Relaxed structures: Pmmn CuTe(001) on P212121 Rb2S5(001)

10 cells of CuTe(001) on 3 of Rb2S5(001), with [100] along [100]; the film is strained by +2.7% and +2.7% in the plane and −3.4% along its normal. The learned potential PET-MAD placed the film on the substrate, for up to three pairs of terminations. DFT then relaxed up to 6 Å on each side of the interface, with the rest of the substrate held and the rest of the film rigid, and the same atoms of each slab alone.

The interface (40 Cu, 36 Rb, 90 S and 40 Te atoms), relaxed in r2SCAN+rVV10:
206
Lattice="6.5602 0 0 0 20.4572 0 0 0 51.2" pbc="T T F"
S 6.136 2.663 6.754
S 6.136 9.482 6.754
S 6.136 16.301 6.754
S 2.946 1.645 7.329
Rb 2.837 5.051 7.311
S 2.946 8.464 7.329
Rb 2.837 11.87 7.311
S 2.946 15.283 7.329
Rb 2.837 18.689 7.311
S 4.925 1.186 7.551
S 4.925 8.005 7.551
S 4.925 14.824 7.551
S 6.139 4.337 8.026
S 6.139 11.156 8.026
S 6.139 17.975 8.026
S 0.661 3.999 9.73
S 0.661 10.818 9.73
S 0.661 17.637 9.73
Rb 0.779 0.574 9.893
Rb 0.779 7.394 9.893
Rb 0.779 14.213 9.893
Rb 4.062 2.841 10.413
Rb 4.062 9.66 10.413
Rb 4.062 16.479 10.413
S 3.905 6.255 10.616
S 3.905 13.074 10.616
S 3.905 19.893 10.616
S 2.83 5.952 12.337
S 2.83 12.771 12.337
S 2.83 19.59 12.337
S 1.687 2.273 12.789
S 1.687 9.092 12.789
S 1.687 15.911 12.789
S 6.284 1.704 12.883
S 6.284 8.524 12.883
S 6.284 15.343 12.883
Rb 6.059 5.131 13.012
Rb 6.059 11.95 13.012
Rb 6.059 18.769 13.012
S 2.916 0.791 13.583
S 2.916 7.61 13.583
S 2.916 14.43 13.583
S 3.644 4.201 15.491
S 3.644 11.02 15.491
S 3.644 17.839 15.491
Rb 0.501 1.721 16.062
Rb 0.501 8.54 16.062
Rb 0.501 15.359 16.062
S 0.276 5.114 16.191
S 0.276 11.933 16.191
S 0.276 18.752 16.191
S 4.873 5.682 16.285
S 4.873 12.502 16.285
S 4.873 19.32 16.285
S 3.73 2.542 16.737
S 3.73 9.361 16.737
S 3.73 16.18 16.737
S 2.676 2.857 18.461
S 2.676 9.676 18.461
S 2.676 16.495 18.461
Rb 2.497 6.267 18.655
Rb 2.497 13.086 18.655
Rb 2.497 19.905 18.655
Rb 5.777 3.961 19.164
Rb 5.777 10.78 19.164
Rb 5.777 17.599 19.164
S 5.956 0.553 19.359
S 5.956 7.372 19.359
S 5.956 14.191 19.359
S 0.45 0.868 21.083
S 0.45 7.687 21.083
S 0.45 14.506 21.083
S 1.593 4.546 21.535
S 1.593 11.365 21.535
S 1.593 18.184 21.535
S 3.556 5.115 21.629
S 3.556 11.934 21.629
S 3.556 18.753 21.629
Rb 3.781 1.688 21.758
Rb 3.781 8.507 21.758
Rb 3.781 15.326 21.758
S 0.364 6.028 22.329
S 0.364 12.847 22.329
S 0.364 19.666 22.329
S 6.196 2.618 24.237
S 6.196 9.437 24.237
S 6.196 16.256 24.237
Rb 2.779 5.098 24.808
Rb 2.779 11.917 24.808
Rb 2.779 18.736 24.808
S 3.004 1.705 24.937
S 3.004 8.524 24.937
S 3.004 15.343 24.937
S 4.967 1.137 25.031
S 4.967 7.956 25.031
S 4.967 14.775 25.031
S 6.11 4.277 25.483
S 6.11 11.096 25.483
S 6.11 17.915 25.483
S 0.609 3.957 27.212
S 0.6 10.758 27.213
S 0.605 17.6 27.216
Rb 0.771 14.187 27.379
Rb 0.773 0.56 27.459
Rb 0.741 7.341 27.504
Rb 4.089 2.852 27.947
Rb 4.065 9.651 27.915
Rb 4.061 16.488 27.914
S 3.93 13.065 27.999
S 3.902 19.889 28.209
S 3.903 6.225 28.318
S 2.819 12.714 29.684
S 2.889 19.733 29.991
S 2.903 6.25 30.114
S 1.501 9.326 30.094
S 1.621 2.394 30.186
S 1.668 15.875 30.229
S 6.247 15.417 30.436
S 6.25 1.827 30.526
S 6.173 8.692 30.533
Rb 6.047 12.084 30.555
Rb 6.116 18.829 30.573
Rb 6.097 5.243 30.845
S 2.947 8.15 30.987
S 2.867 14.348 30.973
S 2.952 1.069 31.064
Te 1.143 3.104 33.988
Te 4.407 3.113 33.993
Te 1.119 7.168 34.003
Te 4.449 7.168 34.025
Te 1.143 11.289 33.973
Te 4.407 11.288 33.98
Te 1.136 15.407 34.013
Te 4.42 15.412 34.021
Te 1.147 19.461 34.019
Te 4.419 19.466 34.019
Cu 1.128 1.063 35.602
Cu 4.432 1.068 35.602
Cu 1.141 5.133 35.63
Cu 4.415 5.136 35.638
Cu 1.145 9.241 35.583
Cu 4.41 9.24 35.59
Cu 1.13 13.337 35.592
Cu 4.425 13.338 35.595
Cu 1.133 17.43 35.642
Cu 4.424 17.433 35.648
Cu 2.77 3.112 36.099
Cu 6.067 3.109 36.093
Cu 2.756 7.181 36.1
Cu 6.086 7.181 36.121
Cu 2.767 11.293 36.087
Cu 6.066 11.29 36.074
Cu 2.77 15.384 36.107
Cu 6.068 15.385 36.117
Cu 2.778 19.469 36.126
Cu 6.062 19.469 36.122
Te 2.78 1.07 37.698
Te 6.058 1.068 37.708
Te 2.78 5.148 37.73
Te 6.055 5.136 37.727
Te 2.783 9.242 37.686
Te 6.053 9.248 37.686
Te 2.779 13.329 37.696
Te 6.054 13.324 37.7
Te 2.777 17.423 37.734
Te 6.059 17.427 37.739
Te 1.141 3.105 40.819
Te 4.421 3.105 40.819
Te 1.141 7.196 40.819
Te 4.421 7.196 40.819
Te 1.141 11.288 40.819
Te 4.421 11.288 40.819
Te 1.141 15.379 40.819
Te 4.421 15.379 40.819
Te 1.141 19.471 40.819
Te 4.421 19.471 40.819
Cu 1.153 1.06 42.432
Cu 4.433 1.06 42.432
Cu 1.153 5.152 42.432
Cu 4.433 5.152 42.432
Cu 1.153 9.243 42.432
Cu 4.433 9.243 42.432
Cu 1.153 13.334 42.432
Cu 4.433 13.334 42.432
Cu 1.153 17.426 42.432
Cu 4.433 17.426 42.432
Cu 2.786 3.097 42.922
Cu 6.066 3.097 42.922
Cu 2.786 7.188 42.922
Cu 6.066 7.188 42.922
Cu 2.786 11.28 42.922
Cu 6.066 11.28 42.922
Cu 2.786 15.371 42.922
Cu 6.066 15.371 42.922
Cu 2.786 19.462 42.922
Cu 6.066 19.462 42.922
Te 2.784 1.051 44.545
Te 6.064 1.051 44.545
Te 2.784 5.143 44.545
Te 6.064 5.143 44.545
Te 2.784 9.234 44.545
Te 6.064 9.234 44.545
Te 2.784 13.325 44.545
Te 6.064 13.325 44.545
Te 2.784 17.417 44.545
Te 6.064 17.417 44.545

The strained slab of Pmmn CuTe(001) alone (40 Cu and 40 Te atoms), relaxed in r2SCAN+rVV10:
80
Lattice="6.5602 0 0 0 20.4572 0 0 0 24" pbc="T T F"
Te 1.141 3.11 6.765
Te 4.421 3.11 6.765
Te 1.141 7.201 6.765
Te 4.421 7.201 6.765
Te 1.141 11.292 6.765
Te 4.421 11.292 6.765
Te 1.141 15.384 6.765
Te 4.421 15.384 6.765
Te 1.141 19.475 6.765
Te 4.421 19.475 6.765
Cu 1.141 1.064 8.373
Cu 4.421 1.064 8.373
Cu 1.141 5.155 8.373
Cu 4.421 5.155 8.373
Cu 1.141 9.247 8.373
Cu 4.421 9.247 8.373
Cu 1.141 13.338 8.373
Cu 4.421 13.338 8.373
Cu 1.141 17.43 8.373
Cu 4.421 17.43 8.373
Cu 2.781 3.11 8.864
Cu 6.061 3.11 8.864
Cu 2.781 7.201 8.864
Cu 6.061 7.201 8.864
Cu 2.781 11.293 8.864
Cu 6.061 11.293 8.864
Cu 2.781 15.384 8.864
Cu 6.061 15.384 8.864
Cu 2.781 19.476 8.864
Cu 6.061 19.476 8.864
Te 2.782 1.064 10.467
Te 6.062 1.064 10.467
Te 2.782 5.156 10.467
Te 6.062 5.156 10.467
Te 2.782 9.247 10.467
Te 6.062 9.247 10.467
Te 2.782 13.339 10.467
Te 6.062 13.339 10.467
Te 2.782 17.43 10.467
Te 6.062 17.43 10.467
Te 1.145 3.113 13.49
Te 4.425 3.113 13.49
Te 1.145 7.205 13.49
Te 4.425 7.205 13.49
Te 1.145 11.296 13.49
Te 4.425 11.296 13.49
Te 1.145 15.388 13.49
Te 4.425 15.388 13.49
Te 1.145 19.479 13.49
Te 4.425 19.479 13.49
Cu 1.157 1.068 15.103
Cu 4.437 1.068 15.103
Cu 1.157 5.16 15.103
Cu 4.437 5.16 15.103
Cu 1.157 9.251 15.103
Cu 4.437 9.251 15.103
Cu 1.157 13.343 15.103
Cu 4.437 13.343 15.103
Cu 1.157 17.434 15.103
Cu 4.437 17.434 15.103
Cu 2.79 3.105 15.593
Cu 6.07 3.105 15.593
Cu 2.79 7.196 15.593
Cu 6.07 7.196 15.593
Cu 2.79 11.288 15.593
Cu 6.07 11.288 15.593
Cu 2.79 15.379 15.593
Cu 6.07 15.379 15.593
Cu 2.79 19.471 15.593
Cu 6.07 19.471 15.593
Te 2.788 1.059 17.216
Te 6.068 1.059 17.216
Te 2.788 5.151 17.216
Te 6.068 5.151 17.216
Te 2.788 9.242 17.216
Te 6.068 9.242 17.216
Te 2.788 13.334 17.216
Te 6.068 13.334 17.216
Te 2.788 17.425 17.216
Te 6.068 17.425 17.216
